Relaxed surfaces of Sr3Al2O6 (R-3c)

Miller indices refer to the conventional cell with roughly a = 11.2 Å, c = 27.6 Å. A slab's termination, or an adsorbate's site, needn't be the most stable one. Unless it was free, the lattice is the bulk crystal's, which may come from another functional.

A (02-21) slab (36 Al, 108 O and 54 Sr atoms), relaxed in r2SCAN+rVV10 with the first 82 atoms held:
198
Lattice="11.2004 0 0 -5.6002 18.746 0 0 0 29.9248" pbc="T T F"
Sr 0 3.441 11.982
O -1.786 11.507 12.001
O 0.295 16.397 11.984
Al 2.555 13.065 12.138
Al -2.582 13.057 12.184
O 2.081 11.419 12.505
Sr 2.744 16.211 12.477
O 2.081 2.222 12.642
Sr 0 6.821 12.574
Sr 5.713 6.821 12.574
Sr -2.857 16.177 12.67
Al 2.555 0.576 13.01
Al 8.618 0.584 12.964
O 9.414 2.134 13.146
Sr 0 10.2 13.166
O 5.896 15.99 13.164
Al 5.627 9.884 13.381
O 5.739 3.738 13.508
O 1.612 8.403 13.633
O 4.326 8.705 13.579
O 2.861 13.947 13.638
O 7.074 0.175 13.666
O 4.014 18.06 13.683
Sr 2.8 4.268 13.768
Sr 8.4 4.268 13.768
Sr 5.6 13.641 13.768
O 3.988 0.134 13.903
O -1.474 8.361 13.87
O 7.187 9.223 13.853
O -2.861 13.336 13.898
O -0.139 4.798 14.028
O -4.326 18.578 13.957
Al 5.573 17.398 14.155
O 7.386 6.402 14.39
O 5.305 11.292 14.372
Sr 0 17.082 14.371
Al 3.045 7.96 14.526
Al 8.183 7.952 14.573
O 3.519 6.314 14.894
Sr 2.857 11.106 14.866
Sr -0.113 1.716 14.962
Sr 5.6 1.716 14.962
O -2.081 15.864 15.031
Sr -2.744 11.072 15.059
Al -2.555 14.217 15.399
Al 2.582 14.225 15.352
O 1.786 15.775 15.535
Sr 5.6 5.096 15.554
O -0.295 10.885 15.552
Al -0.027 4.779 15.77
O 5.462 17.379 15.896
O 3.988 3.298 16.022
O 1.274 3.6 15.968
O 2.739 8.842 16.027
O 1.587 12.955 16.072
O 4.127 13.816 16.055
O 9.614 4.118 16.242
Sr 0 8.536 16.157
Sr -2.8 17.909 16.157
Sr 2.8 17.909 16.157
O 7.074 3.256 16.258
O 8.461 8.231 16.286
O -1.274 13.473 16.345
O -3.988 13.775 16.292
O 0.139 18.44 16.417
Al 0.027 12.294 16.544
O 9.414 1.298 16.778
O 0.295 6.188 16.761
Sr 5.6 11.977 16.759
Al 2.555 2.856 16.915
Al 8.618 2.848 16.961
O 2.081 1.209 17.283
Sr 2.744 6.001 17.254
Sr 8.344 5.967 17.448
O 7.682 10.759 17.419
Sr 0.113 15.357 17.351
Sr 5.6 15.357 17.351
Al 3.018 9.121 17.741
Al 8.156 9.112 17.787
O 5.896 5.781 17.941
O 3.814 10.671 17.924
Sr 5.6 18.737 17.943
Sr 5.503 16.59 7.937
Sr 8.579 7.257 8.071
O 7.37 9.375 8.16
Sr 5.519 1.231 8.261
Al -2.713 10.614 8.415
O 1.781 12.217 8.454
O -0.4 7.346 8.61
O 5.235 14.471 8.61
Al 2.583 10.758 8.657
O 7.551 0.498 8.751
O -1.151 10.074 8.817
O -2.984 12.23 8.795
O 8.519 5.007 8.909
O 4.662 18.682 8.865
O 4.216 10.527 8.98
O 1.802 0.838 9.084
O 2.688 4.723 9.148
Sr 2.64 14.324 9.11
Al 0.151 1.178 9.2
Sr 0.215 5.182 9.248
O 1.627 9.454 9.181
Sr -2.619 14.547 9.188
O -0.225 14.726 9.27
O -1.283 18.421 9.258
Al 0.003 8.834 9.397
Sr 5.502 8.603 9.529
O -3.822 16.683 9.457
O -0.371 2.699 9.687
Al 3.096 18.285 9.673
Al -2.919 18.169 9.762
Sr -0.191 12.16 9.889
Sr 5.72 12.199 9.9
Sr 8.28 2.679 9.98
O 3.351 16.57 9.957
Sr 3.022 2.696 10.339
Al 8.245 5.613 10.547
O 7.539 7.234 10.524
O 5.55 2.343 10.601
Al 3.104 5.646 10.592
O 3.906 7.204 10.711
Sr 5.522 15.384 10.814
Al -0.023 14.994 10.988
O -0.18 8.854 11.139
O 8.405 0.285 11.244
O 4.01 13.502 11.244
O 1.316 13.894 11.252
O 7.156 4.522 11.395
O -1.468 5.257 11.387
O 7.103 13.618 11.447
Sr 0.011 18.739 11.434
O 1.594 5.346 11.498
Sr 2.73 9.171 11.497
O -1.576 14.362 11.536
O -2.798 18.406 11.51
O 4.195 4.627 11.571
Sr -2.74 9.276 11.59
O 5.862 9.938 11.602
Al 5.661 3.71 11.759
Al 0.061 18.449 18.158
Sr 5.606 3.351 18.295
O 0.276 12.286 18.315
Sr 2.872 12.897 18.338
O -1.404 17.543 18.342
O 4.061 7.87 18.358
O 1.511 8.548 18.424
Sr -2.857 12.985 18.448
O 3.085 3.491 18.46
O -4.008 16.862 18.467
O 1.564 17.664 18.531
O -1.573 8.652 18.624
O 4.131 16.985 18.563
O 8.323 3.135 18.673
O 6.912 8.333 18.744
O 5.434 13.348 18.78
Al 5.569 7.224 18.892
O -1.691 14.977 19.229
O 5.55 1.082 19.293
Sr -0.085 6.326 19.405
O 1.971 14.956 19.431
Al -2.48 16.541 19.353
Al 2.648 16.583 19.397
Sr 2.949 0.762 19.523
Sr 8.438 0.747 19.845
Sr 0.174 10.003 19.788
O 2.133 5.555 19.897
Al 2.889 4.03 20.12
O 8.348 5.65 20.087
Sr 5.301 9.988 20.109
O -0.246 0.905 20.22
Al 8.677 3.928 20.209
Sr -0.114 13.551 20.423
O -0.813 3.775 20.55
Al 5.617 13.411 20.521
Al 0.267 2.484 20.608
O 5.267 7.265 20.648
Sr 2.554 7.733 20.716
Sr 5.875 17.083 20.718
O 4.523 3.813 20.803
Sr 8.712 8.088 20.798
O -1.448 11.6 20.804
O 7.218 12.755 20.773
O -2.855 17.489 20.793
O 1.935 2.704 20.862
O -0.033 7.911 21.043
O 2.707 10.078 21.032
O 2.914 17.244 21.021
O 4.424 12.246 21.141
O 7.522 3.053 21.25
Al -3.062 11.412 21.247
O 5.244 14.928 21.273
Sr 6.223 5.364 21.412
Sr 5.559 1.878 21.515
O 7.35 9.947 21.498
Al 2.874 11.669 21.534
O 1.741 12.877 21.854
Sr 3.021 14.951 21.855

A (11-26) slab (36 Al, 108 O and 54 Sr atoms), relaxed in r2SCAN+rVV10 with the first 72 atoms held:
198
Lattice="15.8904 0 0 -7.8947 17.7207 0 0 0 26.1222" pbc="T T F"
Sr 12.019 3.692 11.226
Sr 8.151 12.373 11.226
Sr 4.074 3.477 11.298
Sr -3.846 12.445 11.262
Sr 4.099 12.445 11.262
Sr 0.047 12.517 11.298
O 8.516 9.931 11.643
O 2.485 17.216 11.611
O 10.562 5.647 11.795
O 0.571 9.371 11.831
O 11.58 9.542 11.85
O 3.635 9.805 11.762
O -5.655 17.129 11.788
O 8.031 0.767 11.858
Al 1.782 1.086 11.934
Al 9.766 1.103 11.9
O 2.2 6.022 11.983
O 5.795 5.195 12.056
Sr -1.878 9.782 12.129
Sr 6.067 9.782 12.129
Al 6.365 1.186 12.233
Al 14.272 1.221 12.25
O -1.68 5.602 12.288
O 0.116 0.978 12.486
Al 2.073 9.944 12.527
Al 10.018 9.893 12.544
O -5.46 14.159 12.637
O 2.29 14.335 12.725
O 1.933 11.678 12.79
O -1.947 12.196 12.779
O 2.616 2.261 12.931
O 13.74 2.779 12.867
Sr 4.099 7.136 13.043
Sr 12.044 7.136 13.043
Sr 0.206 7.171 12.971
Sr -3.821 15.996 13.043
Sr 0.152 15.996 13.043
Sr 4.124 15.996 13.043
Sr 8.097 15.996 13.043
Sr 7.992 7.1 13.115
O 10.349 11.492 13.219
O 5.582 12.01 13.155
O 10.145 2.075 13.307
O 6.265 2.594 13.297
O 13.658 0.112 13.449
O -1.987 17.657 13.361
Al -1.82 4.378 13.542
Al 6.125 4.327 13.559
O 8.082 13.293 13.6
O 9.878 8.669 13.799
Al 9.816 13.05 13.836
Al 1.833 13.085 13.854
Sr 2.131 4.489 13.958
Sr 10.076 4.489 13.958
O 2.403 9.076 14.03
O 5.998 8.249 14.103
O 12.508 4.729 14.236
Al -1.568 13.168 14.187
Al 6.416 13.185 14.152
O 0.167 13.504 14.229
O 4.563 4.466 14.324
O 7.627 4.9 14.255
O -2.364 8.624 14.291
O 5.959 14.863 14.298
O -0.318 4.34 14.443
O -2.182 14.776 14.475
Sr 4.099 1.826 14.824
Sr 8.151 1.754 14.788
Sr 12.044 1.826 14.824
Sr 4.124 10.794 14.788
Sr 0.047 1.898 14.86
Sr -3.821 10.579 14.86
Sr 4.179 15.532 7.107
O 7.837 11.919 7.948
Sr 3.723 5.206 8.042
Sr 11.548 5.273 8.036
O 0.563 2.405 8.128
O 11.685 2.867 8.248
O -0.087 11.177 8.232
O 3.76 2.801 8.28
O 2.347 9.968 8.341
O 9.967 9.968 8.334
O 5.202 13.688 8.302
O 8.558 2.012 8.365
O 2.582 16.403 8.419
Al 9.424 11.562 8.464
O 5.882 16.455 8.535
Al 1.589 11.436 8.575
O -5.808 16.65 8.626
Sr 14.237 2.93 8.741
Sr 6.32 2.774 8.777
Al -1.551 11.866 8.779
Al 6.498 12.595 8.829
Al 2.08 2.738 8.932
Sr 0.24 0.1 8.977
Al 10.032 2.707 8.956
O -1.701 13.492 9.033
O -1.705 16.603 8.984
O 5.708 5.115 9.255
O 2.568 7.095 9.264
O 10.332 7.098 9.264
Sr 0.416 17.513 9.303
O 9.821 4.418 9.37
Sr 0.47 8.625 9.403
Sr 8.351 8.63 9.502
Sr 4.088 8.972 9.527
Sr 11.869 8.983 9.544
Al 5.813 14.982 9.486
Sr -3.88 17.688 9.513
O 13.371 5.06 9.565
O 2.185 4.377 9.662
O 10.106 12.523 9.695
O 2.004 12.614 9.701
Sr 12.007 0.045 9.792
O -2.363 10.822 9.832
O 7.239 14.017 9.852
Al -1.768 15.095 9.87
O 5.992 11.351 10.002
O 0.067 6.371 10.224
Sr -5.667 14.999 10.162
O 2.118 1.648 10.292
Al 1.751 5.922 10.302
Al 9.657 5.858 10.319
Sr 2.195 15.001 10.341
O 13.892 1.375 10.534
O 10.442 1.946 10.508
Al 6.298 6.061 10.591
Al -1.63 6.167 10.592
O 8.041 6.386 10.709
O -2.165 7.82 10.682
O -3.304 14.999 10.734
O 5.535 1.653 10.751
O 5.782 7.741 10.79
O -0.247 14.953 10.832
O 4.68 15.112 10.794
O -4.33 17.018 15.246
O 2.743 12.68 15.298
O -7.314 16.989 15.328
O 0.548 16.982 15.252
O 2.349 6.628 15.403
O 10.329 6.507 15.498
Al 9.77 8.185 15.506
Al 1.839 8.336 15.542
O -5.642 12.955 15.534
O 0.088 8.083 15.578
O -2.114 12.274 15.572
O 3.511 17.343 15.552
Sr -1.882 16.984 15.681
Al 6.299 8.168 15.817
Al -1.656 8.364 15.828
O 6.316 12.548 15.771
O 8.073 7.898 15.91
Sr 6.049 17.019 15.928
O 2.31 3.26 15.964
Al -5.787 16.978 16.215
O 6.105 1.669 16.303
Sr -3.724 14.214 16.348
O 9.492 3.485 16.434
Al 1.964 16.994 16.358
O 14.257 1.713 16.534
Sr 4.003 5.301 16.545
Sr 7.996 5.509 16.519
Sr -0.061 5.583 16.557
O 10.24 9.46 16.609
O 6.064 9.732 16.609
Sr 12.267 5.368 16.655
O 5.844 6.728 16.715
O -1.999 6.952 16.746
Sr 4.328 14.29 16.667
Sr 8.075 14.328 16.707
O -1.936 9.8 16.812
Sr -0.088 14.46 16.754
O 2.133 9.419 16.884
O 2.009 15.4 17.127
Al 6.152 11.493 17.153
Al -1.918 11.561 17.172
O 2.519 0.671 17.323
O 9.303 0.797 17.306
O -5.636 15.59 17.345
Sr 2.283 11.785 17.444
O 6.228 15.346 17.436
Al 2.346 2.396 17.479
Sr 10.22 11.694 17.536
Al 8.799 2.375 17.565
O -2.243 15.683 17.644
Al 5.784 2.536 17.71
Al -0.959 2.784 17.691
O 4.563 11.938 17.708
O -1.741 4.276 17.774
O -0.257 11.776 17.796
Sr 8.056 9.262 17.931
O -3.414 12.113 17.861
O 4.134 2.961 18.03
Sr 0.052 9.412 17.998
O 7.746 11.516 17.976
O 0.724 2.803 18.099
O 7.341 3.07 18.296
Sr -4.049 16.704 18.622

A (01-12) slab (24 Al, 72 O and 36 Sr atoms), relaxed in r2SCAN+rVV10 with the first 64 atoms held:
132
Lattice="11.2004 0 0 0 11.2719 0 0 0 31.2898" pbc="T T F"
Sr 5.6 0.036 12.12
Sr 11.087 0.036 12.12
Sr 2.8 2.854 12.12
Sr 8.4 2.854 12.12
Sr 0 5.672 12.12
Sr 5.713 5.672 12.12
Sr 2.8 8.49 12.12
Sr 8.4 8.49 12.12
O 11.062 3.223 12.581
O 5.739 8.859 12.581
O 7.386 4.523 13.588
O 9.414 10.159 13.588
O 3.988 1.02 13.751
O 1.274 1.316 13.83
O 1.612 6.655 13.751
O 4.326 6.952 13.83
O 7.074 0.882 13.947
O 9.727 6.518 13.947
O 3.519 4.229 14.007
O 2.081 9.865 14.007
Sr 5.6 2.846 14.089
Sr 0 8.482 14.089
Al 11.173 2.468 14.15
Al 5.627 8.104 14.15
O 9.614 1.669 14.297
O 7.187 7.305 14.297
Al 2.555 0.241 14.372
Al 8.618 0.214 14.411
Al 8.183 5.85 14.411
Al 3.045 5.877 14.372
O 0.295 3.324 15.645
O 5.305 8.96 15.645
Sr 2.744 2.945 16.013
Sr 2.857 8.581 16.013
Sr 5.6 0.071 16.093
O 2.861 0.403 16.105
O 8.461 5.375 16.081
Sr 0 5.707 16.093
O 2.739 6.039 16.105
O 8.34 11.011 16.081
Sr 8.344 2.833 16.173
Sr 8.457 8.469 16.173
O 5.896 2.455 16.541
O 10.905 8.091 16.541
Al 8.156 5.538 17.814
Al 3.018 5.565 17.775
Al 2.582 11.201 17.775
Al 8.645 11.174 17.814
O 4.014 4.109 17.888
O 1.587 9.745 17.888
Al 5.573 3.31 18.036
Al 0.027 8.946 18.036
Sr 0 2.932 18.097
Sr 5.6 8.568 18.097
O 9.119 1.549 18.179
O 1.474 4.897 18.239
O 7.682 7.185 18.179
O 4.127 10.533 18.239
O 6.874 4.462 18.356
O 9.588 4.759 18.435
O 9.926 10.098 18.356
O 7.212 10.395 18.435
O 1.786 1.255 18.598
O 3.814 6.891 18.598
O 11.171 3.124 7.94
O 8.115 0.516 8.081
Sr 8.772 2.826 8.054
O 2.521 5.625 8.087
O 8.72 5.782 8.06
Sr 2.582 2.989 8.216
Sr 2.323 8.233 8.223
O 3.395 10.455 8.237
Sr 5.634 0.276 8.298
Sr 8.749 8.096 8.278
Sr 0.006 5.438 8.44
O 4.94 2.405 8.653
O 11.134 7.901 8.654
Al 8.182 5.406 9.703
Al 8.508 11.174 9.686
O 7.136 3.989 9.783
Al 2.999 5.569 9.786
Al 2.675 10.985 9.798
Al 5.525 3.308 10.024
O 9.521 9.722 9.963
O 2.121 1.374 10.124
Al 11.079 8.903 10.097
Sr 0.032 2.7 10.236
O 3.429 7.228 10.195
Sr 5.452 8.593 10.203
O 1.271 9.938 10.161
O 6.94 10.468 10.154
O 4.345 4.589 10.365
O 9.638 4.722 10.434
O 7.43 6.895 10.384
O 1.626 4.665 10.469
O 9.338 1.148 10.635
O 3.868 10.337 10.894
O 5.648 2.588 11.638
O 11.014 8.191 11.685
O 5.508 2.53 19.618
O 0.045 8.181 19.63
Sr 8.242 2.891 20.02
Sr 3.044 3.121 20.027
Sr 5.682 5.882 19.975
Sr 8.684 8.544 19.967
Sr 2.753 8.678 19.956
Sr 5.48 0.051 20.136
Sr 11.058 0.117 20.141
Sr 0.226 5.742 20.192
O 5.162 8.807 20.427
O 10.541 2.448 20.604
O 4.195 4.849 21.54
O 7.117 7.251 21.497
O 1.73 10.284 21.512
O 1.391 4.122 21.574
O 7.367 1.149 21.67
O 3.804 1.237 21.722
O 7.493 4.494 21.734
O 1.989 7.016 21.665
O 9.445 10.214 21.684
Al 0.438 2.789 21.85
Al 8.21 6.012 21.928
O 9.784 6.612 21.85
Al 5.814 8.379 21.986
Al 2.344 0.477 22.112
Al 7.928 10.881 22.136
Sr 5.651 2.9 22.16
Al 3.455 6.289 22.151
Sr 0.141 8.483 22.199
O 6.659 9.816 22.544
O 1.018 1.41 22.669
O 4.612 7.391 22.792

A (0001) slab (24 Al, 72 O and 36 Sr atoms), relaxed in r2SCAN+rVV10 with the first 70 atoms held:
132
Lattice="11.2004 0 0 -5.6002 9.6998 0 0 0 33.5905" pbc="T T F"
Sr 5.6 3.233 12.042
Al 0.027 3.5 12.316
Al -2.582 7.926 12.316
Al 2.555 7.973 12.316
O 0.139 1.782 12.598
O -4.127 8.689 12.598
O 3.988 8.929 12.598
O 1.587 4.079 12.886
O -2.861 6.286 12.886
O 1.274 9.034 12.886
Sr 2.8 1.617 13.165
Sr 8.4 1.617 13.165
Sr 5.6 6.467 13.165
O -1.274 3.899 13.443
O 2.861 6.647 13.443
O -1.587 8.854 13.443
O 5.462 1.452 13.732
O 7.212 4.004 13.732
O 4.127 4.244 13.732
Al -2.555 4.96 14.013
Al 2.582 5.007 14.013
Al -0.027 9.433 14.013
Sr 0 0 14.288
O 9.119 0.861 15.374
O 1.786 1.372 15.374
O 5.896 7.467 15.374
Sr 0.113 3.233 15.473
Sr 5.6 3.233 15.473
Sr -2.857 7.985 15.473
Sr 2.744 8.181 15.473
O 1.786 5.094 15.572
O -2.081 5.606 15.572
O 0.295 8.699 15.572
Sr 0 6.467 16.658
Al 2.582 1.46 16.933
Al 8.645 1.507 16.933
Al 5.573 6.734 16.933
O 4.127 2.222 17.214
O 7.212 2.463 17.214
O 5.462 5.015 17.214
O -1.274 2.568 17.502
O 4.014 7.313 17.502
O -2.739 9.519 17.502
Sr 5.6 0 17.781
Sr -2.8 4.85 17.781
Sr 2.8 4.85 17.781
O 8.34 0.18 18.06
O 1.587 2.387 18.06
O 6.874 7.132 18.06
O 0.139 4.685 18.348
O -1.612 7.237 18.348
O 1.474 7.477 18.348
Al 0.027 2.966 18.63
Al -3.045 8.193 18.63
Al 3.018 8.24 18.63
Sr 5.6 3.233 18.904
O 5.305 1 19.99
O 7.682 4.094 19.99
O 3.814 4.606 19.99
Sr 2.857 1.519 20.089
Sr 8.457 1.715 20.089
Sr 0 6.467 20.089
Sr 5.487 6.467 20.089
O -0.295 2.233 20.188
O 3.814 8.328 20.188
O -3.519 8.839 20.188
Sr 0 0 21.274
Al 5.627 0.267 21.549
Al 3.018 4.693 21.549
Al 8.156 4.74 21.549
O -1.157 4.781 7.761
O 2.038 6.307 7.761
O -0.881 8.311 7.761
Al 5.342 0.152 7.948
Al 8.398 4.551 7.948
Al 3.061 4.997 7.948
O 4.232 1.375 8.234
O 7.894 2.977 8.234
O 4.675 5.348 8.234
Sr -0.114 2.731 8.703
Sr 3.292 8.236 8.703
Sr -3.178 8.433 8.703
O 6.836 0.29 8.8
O 2.433 3.635 8.8
O 7.531 5.775 8.8
Sr 0 6.467 9.019
O 9.526 0.898 9.282
O 1.615 1.002 9.282
Al 7.944 1.622 9.329
Al 3.033 2.009 9.329
Al 5.823 6.069 9.329
O 5.66 7.801 9.282
O -0.366 4.142 10.725
O 2.197 7.312 10.725
O -1.83 7.946 10.725
Sr 0 0 10.875
O 3.745 2.146 10.939
O 7.469 2.17 10.939
O 5.586 5.383 10.939
Sr 5.453 0.045 11.004
Sr 8.435 4.7 11.004
Sr 2.913 4.954 11.004
O -1.479 5.407 21.792
O 1.657 5.715 21.792
O -0.178 8.277 21.792
O 7.303 0.654 22.026
O 2.515 3.048 22.026
O 6.982 5.998 22.026
Sr -0.119 3.307 22.447
Sr 2.796 7.943 22.447
Sr -2.677 8.149 22.447
O 4.463 1.007 22.721
O 8.097 3.361 22.721
O 4.241 5.332 22.721
O 1.663 0.648 23.094
O 9.807 1.116 23.094
O 5.33 7.935 23.094
Al 8.141 1.651 23.272
Al 2.96 1.824 23.272
Al 5.7 6.225 23.272
Sr 0 6.467 23.413
Sr 5.6 3.233 23.995
Sr 0 0 24.601
O 0.004 4.39 24.577
O -1.801 7.501 24.577
O 1.796 7.509 24.577
O 7.178 1.539 24.709
O 3.344 2.714 24.709
O 6.279 5.447 24.709
Sr 2.336 4.919 24.82
Sr -2.508 5.218 24.82
Sr 0.172 9.263 24.82

A (02-21) slab (36 Al, 108 O and 54 Sr atoms), relaxed in r2SCAN+rVV10 with the first 82 atoms held:
198
Lattice="11.2004 0 0 -5.6002 18.746 0 0 0 29.7317" pbc="T T F"
O 9.414 1.298 11.905
O 0.295 6.188 11.887
Sr 5.6 11.977 11.885
Al 2.555 2.856 12.041
Al 8.618 2.848 12.087
O 2.081 1.209 12.409
Sr 2.744 6.001 12.381
O 7.682 10.759 12.546
Sr 0.113 15.357 12.477
Sr 5.6 15.357 12.477
Sr 8.344 5.967 12.574
Al 3.018 9.121 12.867
Al 8.156 9.112 12.913
O 3.814 10.671 13.05
O 5.896 5.781 13.067
Sr 5.6 18.737 13.069
Al 0.027 18.42 13.285
O 0.139 12.275 13.411
O 2.861 3.737 13.542
O -3.988 16.939 13.537
O -1.274 17.241 13.483
O 4.014 7.85 13.586
O 1.474 8.712 13.57
Sr 5.6 3.432 13.672
Sr -2.8 12.805 13.672
Sr 2.8 12.805 13.672
O 8.34 3.126 13.801
O -1.612 8.67 13.806
O 4.127 16.898 13.773
O 1.587 17.759 13.757
O 6.874 8.368 13.86
O 5.462 13.335 13.932
Al 5.573 7.189 14.058
O 5.305 1.083 14.276
Sr 0 6.873 14.274
O 1.786 14.939 14.293
Al -2.555 16.497 14.43
Al 2.582 16.489 14.476
Sr 2.857 0.896 14.769
O -2.081 14.851 14.797
O 9.119 5.654 14.934
Sr 0 10.252 14.866
Sr 5.487 10.252 14.866
Sr 8.457 0.862 14.962
Al 2.582 4.016 15.256
Al 8.645 4.008 15.302
O 1.786 5.566 15.438
O 10.905 0.676 15.456
Sr 0 13.632 15.458
Al 5.573 13.316 15.673
O 5.462 7.17 15.8
O -1.612 11.834 15.925
O 6.874 12.137 15.871
O -2.861 17.379 15.93
O 1.587 2.746 15.975
O 4.127 3.607 15.958
Sr 2.8 7.7 16.06
Sr 8.4 7.7 16.06
O 4.014 12.654 16.145
Sr 5.6 17.073 16.06
O 9.926 3.263 16.249
O 7.212 3.566 16.195
O 1.474 11.793 16.162
O 2.861 16.767 16.19
O 0.139 8.23 16.32
Al 0.027 2.084 16.447
Sr 5.6 1.768 16.663
O 3.814 9.834 16.682
O 5.896 14.724 16.665
Al -3.045 11.392 16.818
Al 3.018 11.384 16.865
O 7.682 9.746 17.186
Sr -2.857 14.537 17.158
O 7.682 0.549 17.323
Sr 0.113 5.148 17.254
Sr 5.6 5.148 17.254
Sr 2.744 14.504 17.351
Al -2.582 17.657 17.644
Al 2.555 17.649 17.691
O 3.814 0.461 17.827
Sr 5.6 8.527 17.846
O 0.295 14.317 17.844
Sr 5.405 6.37 7.891
Sr -3.049 15.86 8.125
Sr -0.162 9.652 8.186
O 1.972 2.024 8.343
O 8.971 2.348 8.392
O 5.898 15.887 8.439
O 4.313 0.017 8.506
Al 2.715 0.541 8.494
Al 8.76 0.687 8.494
O 5.181 4.228 8.478
O 4.633 18.606 8.582
O 4.624 8.556 8.736
O 1.876 8.96 8.686
Sr 8.869 4.596 8.871
O 2.873 13.378 8.871
Sr 2.675 4.163 9.022
O 7.443 9.41 8.995
O -2.966 13.568 8.95
Sr 5.274 13.718 9.012
O -1.308 8.013 9.131
Al 5.777 9.726 9.092
O -3.862 18.042 9.147
O 1.795 18.72 9.148
O -0.009 4.645 9.168
Al 5.668 17.386 9.29
O 7.311 6.495 9.367
Sr 0.179 17.063 9.434
Al 3.096 8.072 9.583
O 5.303 11.258 9.59
Sr -0.051 2.028 9.706
Al 8.255 7.949 9.677
Sr 5.728 1.798 9.841
O 3.45 6.375 9.846
Sr 2.663 11.171 9.851
Sr -2.699 11.37 10.238
O -1.899 15.84 10.312
Al 2.565 14.129 10.429
O -0.225 10.866 10.507
Al -2.545 14.224 10.544
Sr 5.595 5.035 10.692
O 1.751 15.67 10.71
Al -0.002 4.796 10.905
O 5.346 17.354 10.999
O 3.999 3.222 11.119
O 1.305 3.678 11.19
O 2.795 8.804 11.154
O 4.134 13.876 11.225
Sr -0.009 8.518 11.341
O 1.625 12.895 11.31
O 7.049 3.247 11.389
O 9.589 4.178 11.35
O 8.408 8.2 11.414
O -1.301 13.31 11.4
Sr 2.854 17.823 11.388
O -3.928 13.748 11.51
Sr -2.695 17.837 11.469
O 0.015 18.452 11.508
Al 0.06 12.231 11.654
Al 0.079 8.235 18.068
O -0.023 2.056 18.231
Sr -0.014 11.881 18.189
O -1.573 16.353 18.241
Sr 8.431 2.696 18.253
O 7.262 6.786 18.271
O -1.295 7.182 18.304
Sr 2.911 2.676 18.409
O 1.65 7.59 18.417
O -2.537 12.062 18.355
O -4.087 17.154 18.367
O 4.158 6.67 18.536
O 4.037 17.234 18.537
O 2.729 11.702 18.566
O 5.399 3.204 18.668
O 1.326 16.881 18.66
Al -0.031 15.779 18.778
O 1.772 4.84 19.09
Al 8.67 6.301 19.208
O -0.175 9.606 19.191
Al 2.595 6.384 19.343
Sr 5.619 14.883 19.31
O 9.301 4.673 19.406
Sr -2.734 9.187 19.459
Sr -5.413 18.596 19.617
Sr 2.864 9.33 19.743
O -3.417 14.095 19.871
Al -2.67 12.559 20.033
O 2.84 14.19 19.989
O 5.445 9.416 20.127
Al 3.129 12.465 20.101
Sr 0.176 3.414 20.342
Sr 0.174 18.492 20.324
Al 5.699 3.163 20.376
O 4.839 12.28 20.437
O 7.237 2.247 20.499
Al 5.929 11.002 20.518
O -0.231 15.804 20.54
O 1.705 1.64 20.601
Sr -2.894 16.297 20.641
Sr 5.405 6.835 20.714
O -1.026 12.355 20.684
O 8.315 7.009 20.792
O 7.602 11.205 20.773
Sr 3.3 16.544 20.754
O 2.939 7.217 20.86
O 5.678 16.524 20.929
O 4.496 2.102 21.039
O 1.965 11.595 21.137
O 6.025 4.65 21.207
Al 3.156 1.101 21.26
Sr 0.682 13.894 21.293
Sr -0.003 10.418 21.4
Al 8.38 1.439 21.49
O -1.961 18.267 21.528
O 2.398 18.552 21.576
Sr 8.28 4.663 21.668
O 9.625 2.528 21.839
